Relaxed structures: amorphous Al57Y33Ta10 oxide

A learned potential made each cell by melting and quenching, and DFT then relaxed it at 0 K.

A cell of the glass, with its volume free (Al22O61Ta4Y12), relaxed in r2SCAN+rVV10:
99
Lattice="10.622 0 0 0 10.622 0 0 0 10.622" pbc="T T T"
Y 6.661 7.132 0.032
O 5.157 5.311 0.12
O 8.321 1.136 0.254
Al 3.102 1.519 0.378
O 9.711 3.633 0.447
O 2.475 5.802 0.433
Y 6.225 1.343 0.493
O 5.674 9.632 0.551
O 0.229 0.23 1.005
O 4.39 2.642 1.133
Al 3.954 6.503 1.157
Y 0.899 4.558 1.256
O 1.849 2.439 1.369
O 6.984 3.456 1.438
Al 5.375 4.079 1.362
Al 9.169 8.043 1.464
O 3.03 0.19 1.603
Al 9.218 0.551 1.611
Al 8.674 3.355 1.839
O 8.01 6.77 1.753
O 0.111 7.265 1.788
O 5.377 7.328 2.115
Al 1.446 0.779 2.204
O 2.962 7.792 2.249
O 8.789 9.58 2.229
O 6.151 0.62 2.525
O 4.372 5.071 2.518
Y 4.708 9.532 2.563
O 9.264 1.912 2.721
O 9.301 4.619 2.971
Ta 1.312 7.987 3.036
Y 3.249 3.07 3.282
O 1.498 4.411 3.299
Al 8.387 6.081 3.3
O 1.036 9.862 3.281
Al 5.256 6.277 3.541
O 1.372 1.595 3.824
Al 5.864 1.502 3.969
O 5.71 3.218 3.977
O 6.844 5.656 4.038
O 9.1 7.436 4.147
Y 8.133 9.44 4.324
O 4.17 1.149 4.433
Y 10.535 3.478 4.509
O 5.911 9.203 4.452
O 1.347 7 4.552
Al 6.72 4.161 5.017
O 7.126 0.877 5.072
O 4.518 6.554 5.085
Ta 0.918 0.218 5.186
O 8.278 3.422 5.365
O 3.144 3.485 5.425
O 10.161 9.562 5.436
O 2.378 9.665 5.538
O 10.099 1.546 5.621
Al 8.387 1.778 5.96
Y 2.766 5.569 5.956
Al 5.796 10.154 5.991
Al 3.632 1.909 6.083
Y 10.211 7.278 6.11
O 0.43 5.006 6.255
O 1.927 1.254 6.61
O 6.219 4.572 6.641
O 8.217 6.363 6.57
O 7.406 9.465 6.574
O 5.061 0.984 6.784
Y 6.01 7.026 6.821
Al 3.028 8.882 6.928
O 4.807 8.935 6.917
O 2.03 7.432 7.073
Al 7.722 4.979 7.514
O 8.248 1.181 7.594
O 3.606 2.598 7.918
Al 10.618 4.678 7.929
O 9.385 8.455 7.864
O 4.064 5.737 8.03
O 9.001 4.016 8.1
Al 1.982 2.053 8.205
Ta 8.136 9.95 8.276
Al 5.122 1.731 8.408
O 0.815 3.277 8.57
O 3.121 9.307 8.672
O 6.765 5.791 8.792
O 6.581 8.493 8.839
O 6.394 0.255 8.912
O 0.167 6.175 8.859
O 9.883 0.04 9.033
Al 5.282 4.761 8.954
O 5.902 3.092 9.196
Y 2.46 7.061 9.229
Al 10.087 7.739 9.291
Y 9.445 2.276 9.356
Ta 4.931 9.47 9.422
O 1.813 1.044 9.648
O 4.334 0.821 9.821
O 0.875 8.583 9.909
Al 0.704 10.317 9.988
O 4.36 7.708 10.283
O 8.785 8.149 10.382

A cell of the glass, with its volume free (Al21O61Ta4Y13), relaxed in r2SCAN+rVV10:
99
Lattice="10.8182 0 0 0 10.8182 0 0 0 10.8182" pbc="T T T"
O 5.601 7.969 0.208
O 5.023 3.02 0.489
Al 4.653 1.325 0.573
O 8.023 10.685 0.639
O 9.244 6.439 0.736
O 10.53 9.111 0.703
Y 1.828 9.758 0.826
Y 8.791 1.793 0.921
Al 4.721 6.672 1.01
O 7.721 3.836 1.101
O 3.138 0.814 1.305
O 0.137 1.243 1.291
Al 9.549 7.988 1.549
Y 6.382 9.6 1.539
O 5.687 1.005 2.088
O 5.727 5.578 2.127
O 7.916 8.229 2.174
Y 7.984 5.934 2.51
O 4.057 7.316 2.522
Y 6.187 3.174 2.612
O 4.192 9.797 2.819
O 1.911 4.541 2.862
O 10.311 7.335 3.069
O 1.512 9.467 3.078
Ta 3.8 0.87 3.248
O 4.108 2.827 3.198
O 8.668 1.917 3.271
O 9.851 4.72 3.307
Y 0.069 0.83 3.413
Al 3.086 8.506 3.443
Ta 0.659 5.667 3.577
Al 5.08 6.359 3.662
O 2.143 1.186 3.914
O 7.485 4.393 3.944
O 1.851 7.185 3.865
Al 3.116 3.988 4.042
Al 0.335 8.566 4.119
Al 9.247 3.312 4.303
O 6.502 6.897 4.51
O 9.974 9.907 4.507
O 3.989 5.414 4.639
O 0.018 2.569 4.733
O 6.103 2.586 5.003
O 4.529 0.481 5.081
O 3.717 8.424 5.116
O 0.913 5.336 5.402
Y 7.099 0.726 5.51
O 2.67 3.247 5.544
Al 6.976 4.018 5.565
O 6.37 9.443 5.725
O 0.636 8.087 5.81
Al 1.35 2.097 5.931
Al 7.02 7.808 5.925
Al 4.633 9.715 5.865
O 8.607 3.544 6.021
O 0.904 0.376 6.068
Y 2.657 6.79 6.158
O 8.757 7.88 6.182
Al 10.129 10.51 6.187
O 8.911 0.83 6.638
Y 4.529 2.536 6.71
O 5.897 4.529 6.813
Al 0.566 4.72 7.001
O 0.461 3.027 7.348
Ta 10.214 7.684 7.314
O 6.153 1.261 7.425
O 2.563 1.659 7.496
O 6.44 7.256 7.515
O 4.036 9.66 7.512
O 10.191 5.801 7.554
O 10.415 9.654 7.727
Y 1.954 10.314 7.839
O 2.024 5.009 7.925
Y 9.148 2.621 8.014
Al 5.628 5.769 7.994
O 1.558 7.715 8.045
O 4.054 6.618 8.212
Al 2.207 3.177 8.478
O 3.976 3.479 8.691
O 7.287 10.006 8.885
Y 5.456 8.754 8.953
Al 6.549 0.796 9.072
O 9.48 7.666 9.137
O 8.924 4.531 9.458
Ta 2.358 6.629 9.456
O 7.396 2.292 9.632
O 6.061 5.002 9.595
O 9.901 1.359 9.704
O 1.398 0.01 9.843
Y 9.333 9.897 9.755
Al 9.789 6.04 9.917
O 1.561 2.934 10.04
O 0.746 6.034 10.135
O 5.235 0.245 10.157
Al 7.417 4.013 10.194
Al 4.523 4.19 10.158
Al 0.709 1.529 10.45
O 2.795 8.174 10.454
O 3.697 5.639 10.773

A cell of the glass, with its volume free (Al23O64Ta4Y13), relaxed in r2SCAN+rVV10:
104
Lattice="10.8313 0 0 0 10.8313 0 0 0 10.8313" pbc="T T T"
Al 9.15 1.927 0.258
Al 4.852 3.995 0.312
O 4.491 5.978 0.284
O 8.761 9.303 0.326
Al 6.182 0.776 0.41
Al 2.722 5.972 0.419
O 5.96 9.756 0.54
Al 1.636 2.973 0.568
O 6.591 4.613 0.6
O 3.038 4.04 0.715
Al 6.144 6.356 0.739
O 9.246 6.063 0.884
Al 9.645 4.406 1.043
O 5.399 2.317 1.089
O 9.991 0.794 1.449
O 0.5 4.098 1.378
O 1.97 1.544 1.492
O 3.421 9.305 1.578
O 8.632 3.094 1.733
O 0.887 9.344 1.742
Al 8.703 10.424 1.725
Al 0.805 0.286 2.03
O 1.994 6.514 1.986
O 7.152 0.432 2.102
O 6.418 7.303 2.219
Ta 6.894 3.71 2.478
O 5.024 4.344 2.626
Al 2.277 8.279 2.587
Y 5.346 9.329 2.612
Al 1.131 5.149 2.718
Y 3.76 2.412 2.783
Y 8.793 7.152 2.956
O 9.024 9.396 3.053
O 7.485 5.206 3.322
O 2.309 4.064 3.386
O 10.513 5.668 3.57
O 3.987 7.938 3.637
O 4.85 0.581 3.658
O 0.893 0.594 3.795
Al 6.765 0.763 3.824
O 6.59 2.556 3.966
Y 5.299 6.135 3.974
O 1.567 8.433 4.213
O 6.649 9.832 4.467
O 8.398 0.825 4.629
Al 8.672 9.793 4.8
Al 1.034 9.976 4.797
O 3.697 2.661 5.036
O 8.59 7.872 4.985
Y 10.243 1.848 5.223
Al 10.313 5.04 5.241
O 3.324 5.847 5.178
O 0.735 3.773 5.337
O 9.07 3.812 5.31
Ta 2.601 4.13 5.395
O 10.343 10.013 5.616
O 5.957 4.921 5.775
O 5.719 7.485 5.827
Y 3.21 7.991 5.774
Y 4.164 0.708 5.904
O 2.338 10.17 6.021
Al 6.491 9.061 6.069
Y 7.223 3.184 6.275
O 10.822 6.296 6.365
O 8 9.781 6.611
Y 9.62 8.124 6.944
O 5.07 9.745 6.933
O 5.799 1.754 7.142
O 0.559 1.784 7.174
O 2.616 4.126 7.273
Ta 6.193 6.07 7.277
O 8.874 2.211 7.548
O 7.793 7.023 7.657
O 2.034 7.445 7.655
O 3.294 1.23 7.876
Al 0.765 6.14 8.027
Y 1.464 10.828 8.046
O 7.073 4.592 8.136
O 10.628 4.619 8.242
O 4.62 6.48 8.187
Y 8.5 0.168 8.477
Ta 10.467 2.768 8.521
O 10.286 9.709 8.466
Al 4.754 1.917 8.556
Al 5.254 9.943 8.712
O 6.926 9.519 8.936
Al 2.76 3.926 8.967
O 10.389 7.063 9.013
Al 3.215 7.224 8.969
O 4.017 8.879 9.323
O 4.423 3.433 9.425
Y 8.622 5.726 9.424
O 2.26 5.558 9.457
O 1.462 2.899 9.644
O 5.187 0.644 9.671
O 10.192 1.28 9.713
O 1.706 10.213 10.078
O 9.437 3.59 10.282
O 7.045 7.124 10.317
Y 0.044 8.749 10.418
O 7.723 1.145 10.467
O 2.291 7.64 10.544
Al 7.185 8.84 10.505
Al 3.002 9.281 10.739

A cell of the glass, with its volume free (Al22O60Ta3Y13), relaxed in r2SCAN+rVV10:
98
Lattice="10.5817 0 0 0 10.5817 0 0 0 10.5817" pbc="T T T"
O 5.661 5.847 0.056
O 8.234 6.481 0.23
O 4.363 7.98 0.214
Al 5.408 9.537 0.44
Ta 10.155 2.401 0.534
Y 6.828 2.566 0.583
O 3.191 4.742 0.624
O 10.229 4.282 0.887
Al 4.132 6.317 0.919
Y 2.147 0.361 1.004
Y 9.16 8.334 0.97
Al 6.817 6.071 1.401
O 8.74 1.733 1.595
O 3.605 1.893 1.742
O 1.024 2.099 1.705
O 7.375 4.458 1.905
O 10.547 7.028 1.955
O 2.849 6.935 2.114
O 5.335 9.896 2.127
Y 2.354 3.693 2.45
O 5.174 5.999 2.456
Y 9.433 5.229 2.625
Al 1.407 7.823 2.582
O 1.35 9.591 2.581
O 7.77 7.037 2.703
O 6.273 2.105 2.78
Al 4.613 1.687 3.117
O 8.839 9.54 3.087
Y 8.072 1.029 3.604
O 0.346 3.794 3.567
Al 3.809 6.473 3.613
Al 4.871 9.371 3.69
Y 6.261 4.218 3.817
Al 7.891 8.307 3.924
O 4.119 3.138 4.051
O 2.383 5.299 4.088
O 4.368 0.416 4.29
O 8.338 3.287 4.306
O 1.02 7.635 4.35
O 3.852 8.105 4.32
O 6.361 8.911 4.544
O 10.125 1.266 4.653
Y 0.344 9.72 4.693
O 4.7 5.602 4.895
Ta 10.13 3.089 5.138
Al 1.109 6.067 5.067
O 10.032 5.438 5.286
O 7.223 5.606 5.448
O 8.738 8.013 5.479
O 2.219 10.092 5.591
O 7.31 0.382 5.674
Al 3.535 0.585 5.85
Y 3.318 4.14 5.976
Al 8.697 6.295 6.027
Al 5.714 6.107 6.174
O 1.085 3.356 6.32
Al 6.309 9.427 6.297
O 2.099 6.2 6.511
Y 3.203 8.288 6.551
O 8.99 2.772 6.847
O 5.524 7.687 6.845
O 4.753 10.21 6.804
Al 7.627 1.576 6.885
O 3.24 1.983 6.891
O 10.558 9.146 7.07
O 5.047 4.932 7.294
O 6.167 2.331 7.398
Al 8.993 8.48 7.495
O 8.672 6.767 7.721
O 0.577 1.125 7.807
O 7.322 9.136 7.766
Al 1.687 2.619 8.019
O 8.453 0.753 8.235
Al 6.036 3.86 8.243
O 2.44 9.702 8.216
Al 2.007 5.985 8.296
Al 9.626 2.082 8.397
O 2.645 4.299 8.366
O 3.177 7.253 8.624
Y 4.525 1.081 8.669
O 7.322 4.878 8.685
Ta 0.608 10.002 8.729
O 0.508 6.29 8.994
O 0.255 3.199 9.104
Y 6.589 6.957 9.054
O 9.346 9.132 9.317
Al 7.67 10.101 9.283
Y 9.427 5.123 9.433
O 2.672 2.066 9.541
O 5.118 3.176 9.639
Al 3.062 8.66 9.707
O 8.577 2.755 9.825
Al 3.417 3.658 9.864
O 6.376 0.567 10.058
O 3.931 10.229 10.225
O 0.094 0.688 10.251
O 1.419 9.064 10.349
O 6.999 8.822 10.471

A cell of the glass, with its volume free (Al22O61Ta4Y12), relaxed in r2SCAN+rVV10:
99
Lattice="10.8744 0 0 0 10.8744 0 0 0 10.8744" pbc="T T T"
Al 2.345 7.344 0.004
Al 3.06 2.479 0.075
Ta 7.824 7.825 0.084
O 5.404 10.726 0.298
O 5.956 7.87 0.405
Y 0.745 10.56 0.386
Al 10.539 7.388 0.545
O 1.048 8.409 0.542
O 7.849 5.905 0.69
Al 4.745 9.142 0.683
O 7.701 1.263 0.754
O 0.24 5.777 0.762
O 7.944 9.657 0.816
O 10.29 1.699 0.995
Y 5.623 1.92 1.353
O 9.186 7.635 1.641
O 2.68 6.608 1.651
O 3.469 2.258 1.78
O 6.595 3.898 1.907
O 1.857 0.109 2.202
Al 8.109 4.988 2.171
O 4.322 8.828 2.328
O 10.336 9.88 2.406
Al 10.324 2.617 2.496
O 9.651 4.233 2.471
Y 8.173 0.011 2.711
Y 0.899 5.262 2.74
O 1.134 2.994 2.926
Al 2.311 1.6 3.031
O 6.173 0.907 3.24
Ta 3.466 7.455 3.224
Al 9.694 8.337 3.185
Al 5.849 4.639 3.392
O 7.28 5.708 3.544
O 4.538 5.799 3.492
Al 0.887 10.124 3.481
O 9.359 1.68 3.578
O 10.59 6.862 3.697
O 1.949 8.632 3.748
O 8.239 8.991 3.995
O 1.042 0.678 4.519
O 3.467 1.275 4.469
O 5.264 3.369 4.497
O 2.13 6.264 4.478
Al 5.223 1.549 4.552
Al 0.879 7.589 4.844
O 10.655 9.11 4.761
O 4.477 7.951 4.943
Y 6.788 7.243 5.056
Al 9.218 1.98 5.28
O 8.051 3.278 5.577
Al 2.327 0.613 5.683
Al 9.145 9.603 5.662
O 8.627 0.42 5.826
Y 3.786 5.342 5.788
O 10.438 3.166 6.067
O 5.867 5.607 6.131
O 8.651 6.205 6.051
O 5.756 1.218 6.19
O 2.423 9.786 6.261
Al 3.813 8.654 6.418
O 7.745 8.724 6.48
Y 6.07 3.366 6.678
O 0.87 7.585 6.71
Ta 9.02 4.552 6.76
O 1.754 4.803 7.009
O 1.871 1.601 7.062
Al 1.037 3.19 7.084
O 10.054 9.461 7.229
O 3.408 7.104 7.279
Al 0.921 9.343 7.302
O 5.098 9.243 7.392
Y 6.858 10.565 7.383
O 4.151 3.832 7.544
Al 1.798 6.437 7.701
Y 9.074 7.576 7.914
O 7.663 4.14 7.999
O 10.159 5.413 8.057
O 0.382 2.748 8.655
O 1.415 10.161 8.721
Al 1.14 1.059 8.773
Y 5.26 7.628 8.964
O 7.584 1.002 9.195
O 7.367 6.755 9.206
Al 3.977 4.146 9.254
O 7.117 9.252 9.342
O 1.668 6.516 9.429
O 10.323 0.586 9.566
O 4.939 5.545 9.587
Y 0.347 4.6 9.84
Y 6.925 4.736 10.042
O 9.618 7.823 10.004
O 9.034 3.631 10.233
O 2.469 3.967 10.195
O 2.069 1.234 10.298
Ta 9.085 1.779 10.314
O 4.761 2.854 10.296
O 3.644 8.414 10.386
Al 7.048 10.65 10.487

A cell of the glass, with its volume free (Al21O61Ta4Y13), relaxed in r2SCAN+rVV10:
99
Lattice="10.63 0 0 0 10.63 0 0 0 10.63" pbc="T T T"
Al 4.244 10.224 0.021
O 1.825 5.923 0.054
O 5.792 6.342 0.124
Al 6.209 8.156 0.177
O 0.758 9.669 0.28
O 5.985 9.9 0.282
Ta 3.754 6.543 0.405
Al 9.52 8.736 0.735
O 7.9 7.912 0.931
O 8.908 10.436 0.938
Al 6.11 4.617 1.107
O 3.368 0.148 1.437
O 0.543 4.086 1.377
O 0.711 1.419 1.474
O 4.375 5.089 1.635
Al 4.382 1.752 1.712
O 5.91 2.939 1.862
O 2.847 7.371 1.99
Y 0.925 6.231 2.118
O 5.543 7.887 2.122
O 10.478 8.174 2.176
O 7.231 5.459 2.27
Y 1.476 10.034 2.284
O 8.29 2.064 2.426
O 3.2 2.912 2.364
Al 7.188 7.234 2.408
Al 8.775 0.404 2.61
Ta 1.28 2.765 2.62
Al 6.637 1.827 3.179
Al 4.138 7.918 3.242
O 4.992 1.119 3.303
Y 8.63 4.102 3.342
Al 3.774 4.619 3.297
O 2.007 4.748 3.483
O 7.277 0.076 3.556
O 10.076 10.476 3.612
O 10.05 5.974 3.75
O 10.519 3.175 3.802
O 7.834 8.05 3.844
O 2.901 9.124 3.909
O 1.627 1.216 3.972
O 4.239 6.271 4.066
O 7.06 2.991 4.486
Y 9.948 8.114 4.451
Al 6.873 9.354 4.606
O 4.382 3.725 4.729
O 5.355 8.443 4.78
Y 3.574 0.893 4.87
Al 0.057 0.743 5.119
Y 0.7 4.825 5.23
Al 5.263 6.747 5.401
Al 2.134 8.764 5.484
O 1.579 7.093 5.595
O 9.127 4.358 5.702
O 6.566 5.573 5.719
O 0.679 9.737 5.659
Ta 5.801 3.337 5.912
O 9.003 0.996 5.95
O 0.423 2.357 6.056
O 5.165 1.61 6.209
Al 8.236 5.737 6.328
O 9.005 7.3 6.306
O 3.272 9.794 6.419
O 7.098 9.751 6.378
Al 9.254 2.698 6.453
O 4.623 7.054 7.015
Al 7.619 0.757 7.218
O 7.535 2.666 7.192
O 1.585 4.532 7.228
O 2.543 1.612 7.323
O 5.093 3.971 7.575
Y 2.57 6.4 7.648
Al 1.195 2.838 7.652
Y 5.166 9.306 7.652
Al 2.311 10.479 7.791
O 8.008 5.43 8.032
Y 8.512 8.593 8.041
O 9.929 3.01 8.097
O 6.117 0.67 8.329
O 1.984 8.348 8.287
Y 4.37 2.06 8.532
O 0.706 10.548 8.459
Y 5.883 5.802 8.608
O 8.55 0.118 8.666
O 6.583 8.067 8.906
O 3.656 10.47 8.966
Ta 8.619 3.96 9.233
O 3.798 5.658 9.31
Al 0.779 8.971 9.334
O 1.443 2.922 9.494
O 9.868 8.165 9.651
O 9.944 5.012 9.937
Y 10.472 1.093 10.09
O 6.811 4.145 10.081
Y 7.113 0.978 10.341
Al 0.944 4.401 10.319
O 8.778 2.447 10.363
O 4.165 8.312 10.403
O 4.822 1.557 10.601
